Relaxed structures from a DFT study of these cases:
- N on O's site with added F near the interface of amorphous SiO2 on amorphous InGaZnO4 (model 2)
- N on O's site near the interface of amorphous SiO2 on amorphous InGaZnO4 (model 2)

They can include metastable forms and reference structures, such as a clean host or a free molecule. Learned potentials proposed many of the starting structures, and made any amorphous part.

A periodic cell (Ga20In20NO149Si35Zn20, charge +1), relaxed in r2SCAN:
245
Lattice="11 0 0 0 11 0 0 0 26.7144" pbc="T T T"
In 8.366 5.746 0.054
In 10.995 9.06 0.09
Zn 9.017 1.193 0.243
O 6.979 1.445 0.173
O 3.53 9.068 0.17
O 7.239 3.937 0.54
Zn 10.732 3.541 0.615
O 6.704 6.894 0.739
Zn 5.881 0.143 0.944
O 6.809 9.475 0.913
O 9.736 10.591 1.049
Ga 2.555 10.536 1.123
Zn 2.658 7.584 1.248
O 9.75 7.886 1.353
Zn 2.364 2.563 1.714
O 3.947 6.253 1.681
O 4.236 0.07 1.807
O 9.548 2.436 1.806
O 1.444 9.202 1.831
O 1.028 4.083 2.022
O 9.072 5.356 2.074
O 1.636 0.866 2.199
In 8.47 9.258 2.306
Zn 10.7 6.579 2.351
Zn 10.57 0.765 2.467
In 7.89 3.455 2.593
In 5.717 6.663 2.579
O 1.491 6.858 2.926
O 3.527 3.332 2.977
In 2.824 5.253 3.177
O 6.609 2.043 3.425
O 7.461 7.659 3.453
Ga 4.581 10.28 3.471
O 6.749 5.087 3.636
O 8.955 10.879 3.572
Ga 1.616 8.606 3.651
O 3.528 8.786 3.711
In 0.05 3.624 3.792
Ga 8.491 6.002 3.827
O 6.389 10.216 3.762
Zn 4.81 2.42 4.035
Zn 1.928 0.86 4.3
O 0.154 1.645 4.26
O 9.139 4.076 4.398
O 4.429 6.269 4.397
O 10.075 6.755 4.394
O 3.874 0.637 4.511
Ga 7.343 0.706 4.486
O 0.884 10.033 4.633
O 1.535 4.658 5.065
Zn 6.895 8.689 5.115
Zn 10.075 0.071 5.174
Ga 5.719 5.168 5.324
Ga 3.72 7.732 5.434
O 1.791 7.797 5.535
O 4.549 3.665 5.628
O 8.669 1.358 5.708
O 5.034 9.037 5.954
Ga 2.742 3.645 6.127
In 0.207 6.343 6.125
O 6.642 6.769 6.096
O 8.345 9.581 6.07
O 6.21 0.976 6.237
O 2.35 1.821 6.263
O 7.027 4.245 6.384
In 4.327 0.066 6.521
In 9.062 3.322 6.452
Ga 1.086 9.471 6.472
O 10.974 10.983 6.924
O 9.501 5.368 7.034
O 4.012 6.67 6.992
Zn 6.147 2.723 7.242
Zn 7.89 0.428 7.344
Ga 7.721 5.836 7.3
O 2.683 9.906 7.26
Ga 0.879 1.494 7.398
O 10.934 3.068 7.404
O 10.848 8.334 7.435
Zn 5.582 7.772 7.482
Ga 9.026 8.839 7.581
O 2.723 4.129 7.922
O 8.002 2.323 8.14
O 1.103 6.146 8.112
Ga 2.998 6.055 8.354
O 8.171 7.419 8.375
O 4.413 0.638 8.584
Zn 0.674 4.309 8.74
Zn 3.35 2.479 8.845
O 8.345 10.134 8.772
O 5.375 3.072 8.967
O 7.15 5.255 9.018
O 5.393 8.76 9.038
O 1.655 1.435 9.076
Ga 0.634 7.793 9.212
In 3.515 9.721 9.177
O 2.567 7.75 9.525
O 4.174 5.775 9.791
Ga 8.695 6.102 9.827
Ga 8.545 2.682 9.864
Ga 5.642 4.647 9.919
O 0.471 9.544 10.028
Zn 9.792 10.542 10.045
O 9.91 1.467 10.098
O 10.31 7.021 10.214
In 7.001 8.894 10.314
O 9.213 4.345 10.424
In 5.233 1.297 10.478
Ga 0.614 2.001 10.507
N 0.97 3.862 10.66
O 3.736 2.748 10.784
O 7.271 2.062 11.094
Ga 3.719 7.074 11.137
O 3.477 10.633 11.05
O 7.874 7.097 11.174
O 6.053 10.561 11.329
O 8.699 9.709 11.523
Ga 2.63 3.961 11.588
O 5.926 4.721 11.732
In 1.55 10.11 11.723
Zn 10.554 4.615 11.874
O 5.317 7.85 11.864
O 0.856 1.073 12.07
O 2.996 5.695 12.238
In 9.661 7.924 12.22
O 2.713 8.277 12.24
In 7.566 0.331 12.496
Zn 6.946 3.363 12.65
O 10.825 6.267 12.78
In 6.712 6.374 12.779
In 4.39 9.634 12.759
Zn 1.5 7.03 13.173
O 2.595 3.382 13.347
O 0.311 9.023 13.279
O 6.16 1.844 13.495
O 10.35 3.454 13.614
O 8.072 4.703 13.552
O 8.976 0.707 13.842
O 8.218 7.524 13.824
O 2.434 10.481 13.772
In 0.955 2.079 13.862
In 3.48 5.016 14.237
O 5.641 10.474 14.165
O 5.284 6.177 14.386
Si 1.136 9.831 14.464
Si 9.181 4.075 14.588
Si 5.615 0.985 14.767
O 0.168 0.048 14.975
O 2.189 6.471 15.052
Si 9.525 10.964 15.136
O 4.146 1.489 15.242
Si 8.187 8.075 15.347
O 8.978 9.469 15.307
O 8.327 3 15.449
O 4.038 8.209 15.577
O 1.652 2.485 15.694
O 9.857 5.017 15.746
Si 5.308 7.202 15.678
O 6.61 8.117 15.745
O 1.447 8.885 15.726
Si 2.535 7.738 16.03
O 6.602 1.139 16.054
Si 3.165 2.391 16.137
O 3.898 3.954 16.14
O 9.191 0.75 16.497
Si 7.996 1.833 16.508
O 8.864 7.225 16.522
O 5.108 6.197 16.933
Si 9.399 5.819 17.087
Si 4.664 4.722 17.417
O 2.565 7.5 17.611
O 3.148 1.936 17.67
O 5.924 3.863 17.859
O 8.238 5.039 17.899
O 7.982 2.393 18.02
O 10.553 6.149 18.171
O 0.737 0.774 18.416
Si 7.406 3.808 18.523
O 3.638 4.819 18.633
Si 2.009 1.759 18.797
Si 2.58 7.909 19.18
O 1.393 3.176 19.269
O 9.851 9.771 19.277
O 2.995 9.446 19.445
Si 10.85 0.041 19.576
Si 10.858 6.542 19.723
O 1.129 7.531 19.756
O 2.885 1.068 19.975
O 3.648 7.031 19.996
O 7.375 3.849 20.133
Si 3.805 5.441 20.132
O 9.934 1.129 20.377
O 0.141 5.149 20.523
O 9.695 7.419 20.455
Si 2.558 10.585 20.524
Si 9.291 8.981 20.628
O 0.961 10.482 20.629
Si 1.269 3.987 20.666
O 5.272 5.237 20.701
O 2.674 4.723 21.025
O 7.7 9.04 20.999
Si 6.502 4.453 21.361
Si 9.403 0.585 21.818
O 0.999 2.867 21.804
O 7.781 0.536 21.929
O 9.827 9.971 21.862
O 3.192 10.457 21.979
O 7.362 5.49 22.224
Si 7.244 10.012 22.248
O 5.87 3.272 22.265
O 5.653 9.885 22.345
O 10.051 1.515 22.967
Si 4.391 10.617 23.024
Si 0.471 2.269 23.197
O 4.842 1.125 23.372
O 9.623 4.978 23.403
O 8.847 7.4 23.389
Si 8.266 5.878 23.502
Si 5.295 2.645 23.615
O 7.835 9.719 23.742
O 1.392 1.223 24.053
O 3.948 3.388 24.198
O 0.485 3.487 24.25
O 0.935 6.025 24.297
Si 8.877 8.664 24.401
O 3.885 9.938 24.395
Si 10.78 4.902 24.501
O 6.446 2.805 24.763
O 3.213 7.368 24.834
O 7.532 5.621 24.892
O 10.299 9.206 24.877
Si 2.047 6.395 25.412
Si 4.003 8.679 25.387
O 5.586 8.343 25.468
Si 1.204 1.284 25.673
Si 3.459 3.545 25.727
O 8.175 8.15 25.809
O 2.743 4.977 25.937
O 10.225 4.922 26.051
O 10.785 1.846 26.22
O 2.378 2.38 26.278
O 1.526 10.829 26.301
Si 6.356 2.9 26.379
O 1.291 7.172 26.616
Si 6.748 8.244 26.553
O 4.755 3.189 26.686

A periodic cell (Ga20In20NO149Si35Zn20, charge +1), relaxed in r2SCAN:
245
Lattice="11 0 0 0 11 0 0 0 26.7144" pbc="T T T"
In 0.01 9.011 0.015
O 6.962 1.441 0.119
In 8.405 5.786 0.078
O 3.551 9.028 0.144
Zn 8.998 1.121 0.175
O 7.226 3.951 0.535
Zn 10.699 3.486 0.654
O 6.717 6.911 0.73
Zn 5.876 0.15 0.924
O 6.8 9.476 0.888
O 9.742 10.509 0.936
Ga 2.564 10.49 1.056
Zn 2.697 7.538 1.225
O 9.767 7.756 1.243
O 9.49 2.338 1.742
Zn 2.328 2.571 1.698
O 3.994 6.209 1.678
O 4.228 0.045 1.784
O 1.453 9.169 1.793
O 1.618 0.837 2.069
O 0.972 4.055 2.085
O 9.071 5.312 2.066
In 8.53 9.18 2.197
Zn 10.764 6.474 2.265
Zn 10.562 0.722 2.366
In 7.919 3.439 2.556
In 5.759 6.633 2.575
O 1.528 6.812 2.903
O 3.503 3.284 2.99
In 2.881 5.233 3.181
O 6.621 2.014 3.369
O 7.5 7.635 3.439
Ga 4.575 10.27 3.455
O 8.985 10.77 3.49
Ga 1.639 8.562 3.596
O 6.793 5.066 3.677
O 3.549 8.759 3.679
O 6.374 10.2 3.739
Ga 8.54 5.977 3.806
Zn 4.836 2.394 4.001
In 0.157 3.591 3.965
Zn 1.944 0.727 4.057
O 0.233 1.581 4.218
Ga 7.441 0.638 4.301
O 9.173 4.04 4.35
O 10.132 6.727 4.34
O 4.494 6.268 4.401
O 3.835 0.629 4.485
O 0.917 9.989 4.585
Zn 10.123 0.09 5.105
O 1.691 4.679 5.076
Zn 6.885 8.683 5.058
Ga 5.778 5.175 5.352
Ga 3.753 7.727 5.41
O 1.832 7.789 5.504
O 8.61 1.289 5.604
O 4.637 3.655 5.61
O 5.048 9.029 5.928
Ga 2.868 3.647 6.15
In 0.272 6.39 6.058
O 8.317 9.503 6.076
O 6.719 6.71 6.184
In 8.994 3.236 6.332
O 6.149 0.921 6.365
Ga 1.112 9.479 6.421
In 4.241 0.132 6.533
O 2.569 1.827 6.517
O 7.043 4.206 6.492
O 0.041 3.109 6.752
O 0.033 10.991 6.918
O 9.591 5.353 6.976
O 4.066 6.662 6.98
Zn 7.874 0.298 7.248
Ga 0.876 1.55 7.254
Zn 6.153 2.632 7.274
O 2.708 9.825 7.26
Ga 7.819 5.729 7.358
Zn 5.61 7.804 7.439
O 10.874 8.333 7.393
Ga 9.031 8.715 7.526
O 2.744 4.18 7.946
O 8.205 2.189 8.096
O 1.216 6.232 8.079
Zn 0.588 4.299 8.217
Ga 3.119 6.027 8.374
O 8.192 7.3 8.439
O 4.222 0.673 8.654
O 8.424 9.994 8.747
Zn 3.231 2.49 8.898
O 1.164 2.129 9.035
O 5.437 3.037 9.007
O 5.462 8.773 9.027
O 7.617 4.881 9.226
Ga 0.814 7.83 9.155
In 3.545 9.687 9.176
O 2.725 7.667 9.596
O 10.384 4.749 9.714
Ga 8.476 2.677 9.81
O 4.449 5.787 9.754
Ga 9.054 6.17 9.771
Ga 5.874 4.594 9.861
O 0.885 9.69 9.873
Zn 10.018 10.212 9.853
O 10.38 7.439 10.194
In 7.12 8.762 10.261
O 9.554 1.049 10.432
In 5.234 1.262 10.477
Ga 0.128 2.066 10.536
N 9.981 3.662 10.625
O 3.622 2.582 10.836
O 7.219 2.207 11.11
Ga 3.842 7.081 11.13
O 3.657 10.635 11.078
O 8.036 6.806 11.219
O 6.302 10.573 11.262
O 8.848 9.485 11.43
In 1.702 10.267 11.743
O 5.746 4.547 11.808
O 5.519 7.798 11.782
O 0.92 1.276 11.943
Ga 3.826 3.966 11.926
In 8.109 0.388 11.952
O 3.172 5.715 12.24
In 9.711 7.823 12.324
O 2.907 8.373 12.302
Zn 10.235 4.561 12.351
In 4.719 9.63 12.621
Zn 6.968 3.208 12.847
O 10.951 6.24 12.78
In 6.728 6.264 12.795
Zn 1.572 7.167 13.095
O 0.385 9.057 13.223
O 2.931 3.441 13.449
O 5.711 2.005 13.467
O 8.253 4.531 13.508
In 1.291 2.028 13.828
O 2.154 10.88 13.787
O 8.541 0.657 13.878
O 10.447 3.268 13.854
O 8.21 7.346 13.873
O 5.414 10.508 14.265
In 3.328 5.176 14.433
O 5.255 6.227 14.399
Si 0.984 9.988 14.457
Si 5.398 1.05 14.731
Si 9.247 3.929 14.742
O 10.896 0.104 14.913
O 2.066 6.655 15.085
Si 9.277 10.932 15.091
O 8.997 9.352 15.205
O 3.941 1.476 15.334
Si 8.159 7.998 15.36
O 8.253 2.977 15.56
O 4.016 8.27 15.593
O 1.612 2.714 15.693
Si 5.281 7.266 15.688
O 6.589 8.171 15.722
O 1.463 9.108 15.713
O 9.86 4.977 15.825
O 6.375 1.265 16.028
Si 2.493 7.918 16.05
Si 3.098 2.505 16.208
O 3.891 4.037 16.214
O 8.891 0.602 16.498
Si 7.797 1.782 16.556
O 8.77 7.154 16.574
O 5.087 6.278 16.957
Si 9.396 5.79 17.16
Si 4.657 4.81 17.478
O 2.506 7.656 17.626
O 3.062 2.064 17.736
O 5.918 3.958 17.907
O 8.311 4.947 17.999
O 7.834 2.317 18.077
O 10.558 6.206 18.2
O 0.671 0.882 18.444
Si 7.378 3.775 18.588
O 3.617 4.91 18.678
Si 1.932 1.868 18.857
Si 2.551 8.009 19.212
O 1.322 3.29 19.312
O 9.816 9.845 19.268
O 2.961 9.544 19.48
Si 10.796 0.121 19.594
Si 10.838 6.617 19.756
O 1.11 7.605 19.794
O 2.814 1.172 20.026
O 3.632 7.121 20.005
O 7.322 3.827 20.189
Si 3.779 5.531 20.178
O 9.869 1.199 20.394
O 9.653 7.494 20.442
O 0.099 5.243 20.588
Si 9.246 9.052 20.612
O 0.911 10.563 20.643
Si 2.508 10.679 20.558
Si 1.227 4.082 20.722
O 5.247 5.302 20.739
O 7.655 9.109 20.966
O 2.635 4.823 21.064
Si 6.445 4.458 21.398
Si 9.351 0.64 21.836
O 0.965 2.936 21.831
O 9.78 10.028 21.852
O 7.73 0.586 21.95
O 3.15 10.54 22.004
Si 7.202 10.05 22.24
O 5.775 3.266 22.251
O 7.328 5.454 22.275
O 5.611 9.91 22.322
O 10.019 1.555 22.982
Si 4.365 10.633 23.039
Si 0.45 2.292 23.211
O 4.847 1.114 23.445
O 9.611 4.982 23.439
O 8.795 7.403 23.351
Si 8.251 5.877 23.529
Si 5.264 2.652 23.632
O 7.812 9.732 23.718
O 1.381 1.226 24.025
O 3.91 3.384 24.199
O 0.476 3.484 24.286
O 0.93 6.011 24.293
Si 8.861 8.668 24.362
O 3.86 9.902 24.377
Si 10.772 4.897 24.533
O 6.434 2.866 24.746
O 3.226 7.326 24.804
O 10.307 9.169 24.799
O 7.541 5.647 24.932
Si 2.055 6.369 25.397
O 5.592 8.318 25.424
Si 4.007 8.641 25.359
Si 1.204 1.253 25.652
Si 3.442 3.525 25.735
O 8.171 8.188 25.783
O 2.729 4.957 25.952
O 10.243 4.908 26.088
O 10.787 1.806 26.207
O 1.548 10.781 26.224
O 2.369 2.354 26.269
Si 6.352 2.916 26.369
Si 6.742 8.249 26.525
O 1.315 7.156 26.599
O 4.745 3.176 26.68

A periodic cell (Ga20In20NO149Si35Zn20, charge +1), relaxed in r2SCAN:
245
Lattice="11 0 0 0 11 0 0 0 26.7144" pbc="T T T"
O 6.978 1.44 0.103
In 8.44 5.799 0.105
O 3.542 8.992 0.123
Zn 9.008 1.083 0.165
Zn 10.706 3.446 0.643
O 7.226 3.956 0.553
O 6.725 6.909 0.737
Zn 5.882 0.158 0.91
O 6.793 9.472 0.871
O 9.748 10.459 0.912
Ga 2.558 10.459 1.044
Zn 2.705 7.506 1.221
O 9.755 7.687 1.208
O 9.496 2.301 1.737
Zn 2.335 2.524 1.707
O 3.989 6.172 1.689
O 4.232 0 1.755
O 1.454 9.127 1.779
O 1.623 0.794 2.079
O 0.98 4.019 2.075
O 9.084 5.273 2.089
In 8.516 9.121 2.165
Zn 10.759 6.441 2.28
Zn 10.571 0.668 2.351
In 7.917 3.399 2.547
In 5.759 6.585 2.579
O 1.517 6.776 2.916
O 3.498 3.248 3.006
In 2.872 5.194 3.189
O 6.605 1.95 3.301
O 7.501 7.582 3.442
Ga 4.571 10.21 3.419
O 8.982 10.698 3.449
Ga 1.65 8.532 3.587
O 6.788 5.017 3.683
O 3.554 8.697 3.672
O 6.368 10.12 3.721
Ga 8.534 5.931 3.821
In 0.141 3.541 3.933
Zn 4.838 2.34 4.006
Zn 1.939 0.722 4.104
Ga 7.429 0.572 4.226
O 0.197 1.534 4.198
O 3.85 0.571 4.442
O 9.166 3.997 4.359
O 4.486 6.212 4.42
O 10.118 6.674 4.385
O 0.928 9.942 4.577
Zn 10.105 0.013 5.075
O 1.649 4.631 5.089
Zn 6.87 8.619 5.071
Ga 5.778 5.121 5.366
Ga 3.749 7.67 5.429
O 8.58 1.21 5.53
O 1.831 7.741 5.523
O 4.636 3.596 5.617
O 5.038 8.97 5.939
Ga 2.843 3.577 6.145
In 0.305 6.328 6.068
O 8.32 9.44 6.066
O 6.696 6.663 6.218
O 6.111 0.895 6.301
O 2.486 1.748 6.34
In 8.954 3.125 6.29
Ga 1.1 9.428 6.419
In 4.223 0.095 6.499
O 7.063 4.17 6.492
O 10.969 3.002 6.85
O 10.984 10.911 6.879
O 4.014 6.621 7.024
O 9.628 5.283 7.067
Zn 7.808 0.214 7.169
Ga 0.872 1.456 7.241
O 2.687 9.826 7.25
Zn 6.105 2.594 7.257
Ga 7.826 5.699 7.384
O 10.896 8.264 7.426
Zn 5.563 7.76 7.481
Ga 9.052 8.684 7.529
O 2.792 4.073 7.925
O 8.099 2.074 8.008
O 1.148 6.093 8.192
Zn 0.12 4.374 8.255
Ga 3.066 5.899 8.387
O 8.207 7.29 8.431
O 4.246 0.696 8.611
O 8.414 9.982 8.723
Zn 3.171 2.435 8.922
O 1.317 1.654 9.032
O 5.506 3.031 9.033
O 5.414 8.795 9.034
O 7.577 4.951 9.213
Ga 0.781 7.79 9.209
In 3.492 9.74 9.175
O 2.692 7.682 9.578
Ga 8.551 2.592 9.664
O 4.365 5.733 9.805
Zn 10.018 10.247 9.812
N 10.2 3.645 9.854
Ga 5.862 4.611 9.866
Ga 8.908 6.22 9.915
O 0.849 9.653 9.913
In 7.091 8.883 10.241
O 10.357 7.367 10.259
O 9.602 1.075 10.393
Ga 0.209 2.074 10.415
In 5.245 1.345 10.453
O 3.635 2.68 10.83
O 9.854 4.744 10.764
O 7.367 2.336 11.087
Ga 3.772 7.179 11.112
O 3.627 10.741 11.053
O 7.908 7.014 11.249
O 6.309 10.69 11.246
O 8.843 9.598 11.405
In 1.665 10.39 11.74
O 5.758 4.641 11.822
O 5.427 7.9 11.772
O 0.92 1.413 11.922
Ga 3.814 4.121 11.859
In 8.131 0.502 11.971
O 3.144 5.841 12.258
O 2.865 8.52 12.296
In 9.672 7.988 12.366
Zn 10.352 4.842 12.594
In 4.694 9.742 12.591
Zn 7.004 3.322 12.81
In 6.633 6.407 12.805
O 10.944 6.531 13.024
Zn 1.583 7.409 13.203
O 0.358 9.273 13.232
O 5.823 2 13.373
O 2.975 3.563 13.404
O 8.255 4.572 13.625
O 2.113 0.063 13.814
In 1.368 2.162 13.791
O 10.476 3.335 13.792
O 8.486 0.468 13.934
O 8.156 7.415 13.879
O 5.34 10.578 14.271
In 3.32 5.282 14.433
O 5.229 6.362 14.439
Si 0.965 10.151 14.498
Si 5.403 1.134 14.674
Si 9.282 3.913 14.774
O 10.856 0.192 15.046
O 2.102 6.775 15.121
O 3.951 1.649 15.226
Si 9.26 10.849 15.176
O 9.147 9.241 15.323
Si 8.165 7.974 15.405
O 1.653 2.915 15.647
O 8.425 2.855 15.6
Si 5.285 7.395 15.736
O 4.034 8.411 15.666
O 1.494 9.226 15.703
O 6.611 8.28 15.766
O 9.94 4.935 15.857
O 6.335 1.374 15.993
Si 2.508 8.039 16.087
Si 3.126 2.633 16.169
O 3.945 4.143 16.212
O 8.743 0.451 16.574
Si 7.779 1.737 16.579
O 8.647 7.002 16.58
O 5.082 6.401 17
Si 9.455 5.745 17.185
Si 4.722 4.902 17.475
O 3.064 2.094 17.666
O 2.476 7.746 17.654
O 6.039 4.101 17.829
O 7.774 2.274 18.097
O 8.509 4.831 18.109
O 10.611 6.301 18.169
O 0.69 0.911 18.423
Si 7.421 3.76 18.605
O 3.701 4.9 18.697
Si 1.957 1.899 18.812
Si 2.566 8.045 19.247
O 1.347 3.315 19.285
O 9.87 9.859 19.256
O 2.989 9.572 19.533
Si 10.82 0.157 19.583
Si 10.861 6.647 19.749
O 1.139 7.623 19.853
O 2.861 1.211 19.967
O 3.664 7.135 19.988
O 7.276 3.8 20.198
Si 3.8 5.547 20.19
O 9.863 1.219 20.369
O 9.665 7.512 20.428
O 0.092 5.248 20.551
Si 9.27 9.074 20.591
Si 2.539 10.746 20.562
Si 1.23 4.097 20.7
O 0.94 10.649 20.653
O 5.242 5.321 20.812
O 7.675 9.134 20.934
O 2.627 4.855 21.048
Si 6.428 4.43 21.424
Si 9.359 0.655 21.816
O 0.976 2.949 21.812
O 9.8 10.047 21.832
O 7.74 0.597 21.943
O 3.179 10.658 22.011
Si 7.214 10.057 22.218
O 5.754 3.222 22.252
O 7.33 5.395 22.313
O 5.621 9.915 22.299
O 10.033 1.567 22.96
Si 4.392 10.634 23.05
Si 0.47 2.29 23.193
O 8.78 7.381 23.341
O 9.62 4.963 23.448
O 4.915 1.077 23.542
Si 8.258 5.852 23.548
Si 5.28 2.635 23.657
O 7.826 9.724 23.691
O 1.39 1.214 24.008
O 3.911 3.351 24.205
O 0.496 3.469 24.283
O 0.934 5.991 24.291
Si 8.859 8.651 24.346
O 3.849 9.848 24.34
Si 10.782 4.874 24.539
O 6.453 2.908 24.753
O 3.236 7.28 24.794
O 10.315 9.13 24.778
O 7.57 5.643 24.965
Si 4.005 8.605 25.341
Si 2.062 6.335 25.394
O 5.591 8.29 25.41
Si 1.208 1.228 25.636
Si 3.444 3.494 25.741
O 8.166 8.196 25.772
O 2.729 4.925 25.957
O 10.258 4.881 26.095
O 10.79 1.776 26.192
O 1.549 10.755 26.209
O 2.373 2.32 26.27
Si 6.365 2.922 26.375
Si 6.736 8.237 26.514
O 1.322 7.125 26.595
O 4.751 3.152 26.686
In 0.016 8.969 26.708

A periodic cell (Ga20In20NO149Si35Zn20, charge +1), relaxed in HSE06:
245
Lattice="11 0 0 0 11 0 0 0 26.7144" pbc="T T T"
In 10.984 9.014 0.045
O 6.937 1.401 0.119
In 8.348 5.682 0.059
O 3.53 9.029 0.111
Zn 8.992 1.123 0.176
Zn 10.699 3.479 0.618
O 7.207 3.896 0.552
O 6.728 6.863 0.736
Zn 5.852 0.085 0.896
O 6.791 9.424 0.899
O 9.726 10.525 0.96
Ga 2.541 10.492 1.054
Zn 2.681 7.54 1.208
O 9.775 7.824 1.322
O 9.481 2.362 1.743
Zn 2.337 2.566 1.697
O 3.977 6.237 1.719
O 4.211 0.007 1.776
O 1.462 9.152 1.79
O 0.97 4.047 2.037
O 1.606 0.84 2.08
O 9.046 5.312 2.066
In 8.503 9.207 2.233
Zn 10.722 6.501 2.305
Zn 10.53 0.73 2.386
In 7.901 3.416 2.592
In 5.747 6.631 2.583
O 1.497 6.8 2.935
O 3.481 3.317 2.997
In 2.863 5.248 3.206
O 6.585 2.028 3.393
O 7.463 7.633 3.447
Ga 4.538 10.255 3.454
O 8.919 10.785 3.521
Ga 1.624 8.553 3.608
O 6.767 5.065 3.666
O 3.517 8.748 3.723
Ga 8.501 5.977 3.803
O 6.33 10.191 3.76
In 0.106 3.592 3.856
Zn 4.788 2.397 4.03
Zn 1.895 0.714 4.087
O 0.201 1.61 4.23
Ga 7.352 0.655 4.377
O 9.167 4.026 4.373
O 4.452 6.256 4.429
O 10.077 6.697 4.399
O 3.797 0.616 4.471
O 0.897 9.963 4.589
Zn 10.089 0.115 5.112
O 1.57 4.624 5.109
Zn 6.849 8.685 5.078
Ga 5.748 5.155 5.345
Ga 3.705 7.709 5.45
O 1.777 7.76 5.55
O 8.594 1.314 5.618
O 4.568 3.669 5.639
O 4.996 9.013 5.971
In 0.219 6.336 6.106
O 8.242 9.519 6.141
O 6.107 0.93 6.232
Ga 2.783 3.629 6.18
O 6.668 6.707 6.17
In 9.02 3.223 6.38
O 7.044 4.207 6.43
Ga 1.067 9.44 6.442
In 4.215 0.103 6.502
O 2.511 1.807 6.475
O 10.995 10.949 6.886
O 3.995 6.664 7.034
O 9.563 5.293 7.071
Zn 7.802 0.299 7.228
Zn 6.114 2.65 7.211
O 10.934 2.994 7.198
Ga 7.776 5.747 7.33
O 2.652 9.856 7.286
Ga 0.898 1.445 7.364
Zn 5.579 7.77 7.457
O 10.825 8.322 7.469
Ga 8.997 8.758 7.587
O 2.658 4.154 7.975
O 8.015 2.18 8.064
O 1.125 6.202 8.126
Ga 3.012 6.025 8.399
O 8.197 7.311 8.425
Zn 0.547 4.332 8.484
O 4.354 0.581 8.601
O 8.32 10.017 8.804
Zn 3.251 2.455 8.877
O 5.331 3.041 8.947
O 1.478 1.558 9.12
O 7.33 5.064 9.129
O 5.409 8.672 9.079
Ga 0.655 7.775 9.239
In 3.553 9.655 9.154
O 2.606 7.702 9.629
Ga 8.475 2.532 9.757
Ga 5.701 4.602 9.82
O 4.233 5.729 9.832
Ga 8.8 6.085 9.836
Zn 9.819 10.386 9.993
O 0.538 9.513 10.088
O 9.471 4.154 10.181
O 9.718 1.286 10.275
O 10.348 7.008 10.288
In 7.034 8.816 10.311
In 5.211 1.26 10.404
N 10.948 3.963 10.382
Ga 0.362 2.074 10.47
O 3.64 2.582 10.857
O 3.532 10.595 11.028
O 7.217 2.13 11.065
O 7.891 6.945 11.225
Ga 3.715 7.103 11.176
O 6.121 10.561 11.295
O 8.698 9.605 11.537
In 1.601 10.261 11.729
O 5.69 4.565 11.786
Ga 3.776 4.016 11.894
O 5.376 7.811 11.854
O 0.903 1.257 11.996
Zn 10.934 4.774 12.151
In 7.679 0.373 12.341
O 3.081 5.718 12.286
In 9.648 7.894 12.291
O 2.816 8.386 12.351
Zn 6.971 3.304 12.718
In 4.529 9.655 12.673
In 6.683 6.34 12.829
O 10.905 6.427 12.971
Zn 1.502 7.339 13.313
O 0.372 9.162 13.308
O 6.128 1.774 13.435
O 2.982 3.453 13.462
O 8.125 4.643 13.503
O 10.51 3.505 13.671
In 1.253 2.094 13.801
O 2.304 10.845 13.764
O 8.888 0.701 13.85
O 8.178 7.478 13.866
O 5.514 10.459 14.239
In 3.357 5.207 14.43
O 5.274 6.249 14.45
Si 1.12 10.036 14.493
Si 9.261 4.061 14.583
Si 5.58 0.988 14.752
O 0.091 0.16 15.034
Si 9.469 10.981 15.14
O 2.135 6.669 15.161
O 9.027 9.444 15.247
O 4.155 1.568 15.266
O 8.402 2.976 15.422
Si 8.206 8.078 15.372
O 1.706 2.652 15.652
O 9.849 5.041 15.749
Si 5.338 7.274 15.747
O 4.087 8.29 15.66
O 1.569 9.125 15.739
O 6.647 8.17 15.81
O 6.568 1.211 16.023
Si 2.57 7.93 16.115
Si 3.198 2.491 16.154
O 3.915 4.052 16.212
O 9.079 0.69 16.523
Si 7.971 1.851 16.497
O 8.893 7.245 16.547
O 5.126 6.273 16.997
Si 9.428 5.837 17.102
Si 4.684 4.802 17.486
O 3.127 1.992 17.665
O 2.563 7.647 17.677
O 5.941 3.935 17.895
O 8.278 5.061 17.927
O 7.967 2.434 17.996
O 10.595 6.17 18.168
O 0.742 0.828 18.42
Si 7.423 3.843 18.54
O 3.644 4.892 18.683
Si 2.006 1.814 18.805
O 9.892 9.799 19.246
O 1.397 3.23 19.276
Si 2.587 7.973 19.263
O 3.005 9.499 19.531
Si 10.853 0.088 19.572
Si 10.867 6.569 19.726
O 1.138 7.553 19.804
O 2.897 1.13 19.971
O 7.377 3.869 20.143
O 3.655 7.078 20.058
Si 3.797 5.486 20.192
O 9.899 1.157 20.344
O 9.687 7.451 20.411
O 0.127 5.178 20.529
Si 9.293 9.013 20.579
O 0.962 10.576 20.647
Si 2.559 10.67 20.562
Si 1.256 4.023 20.681
O 5.258 5.244 20.748
O 7.702 9.071 20.928
O 2.65 4.769 21.057
Si 6.493 4.443 21.377
Si 9.381 0.604 21.786
O 0.978 2.89 21.795
O 9.816 9.996 21.815
O 7.764 0.544 21.896
O 3.191 10.566 22.012
O 5.873 3.235 22.247
O 7.342 5.47 22.247
Si 7.242 10.013 22.198
O 5.65 9.883 22.276
O 10.028 1.527 22.933
Si 4.427 10.616 23.02
Si 0.449 2.27 23.18
O 4.927 1.089 23.429
O 9.6 4.968 23.417
O 8.816 7.387 23.362
Si 8.251 5.871 23.514
Si 5.321 2.63 23.616
O 7.836 9.709 23.685
O 1.369 1.217 24.014
O 3.953 3.349 24.166
O 0.456 3.47 24.243
O 0.918 5.992 24.283
Si 8.864 8.652 24.369
O 3.931 9.884 24.357
Si 10.759 4.882 24.509
O 6.462 2.845 24.756
O 3.205 7.332 24.771
O 10.297 9.159 24.832
O 7.525 5.63 24.905
Si 4.009 8.624 25.345
Si 2.051 6.362 25.373
O 5.581 8.258 25.452
Si 1.196 1.259 25.637
Si 3.453 3.512 25.689
O 8.163 8.168 25.78
O 2.76 4.953 25.892
O 10.211 4.891 26.056
O 10.78 1.809 26.189
O 2.364 2.364 26.235
O 1.536 10.797 26.227
Si 6.338 2.87 26.372
Si 6.745 8.201 26.534
O 1.313 7.134 26.583
O 4.736 3.152 26.656
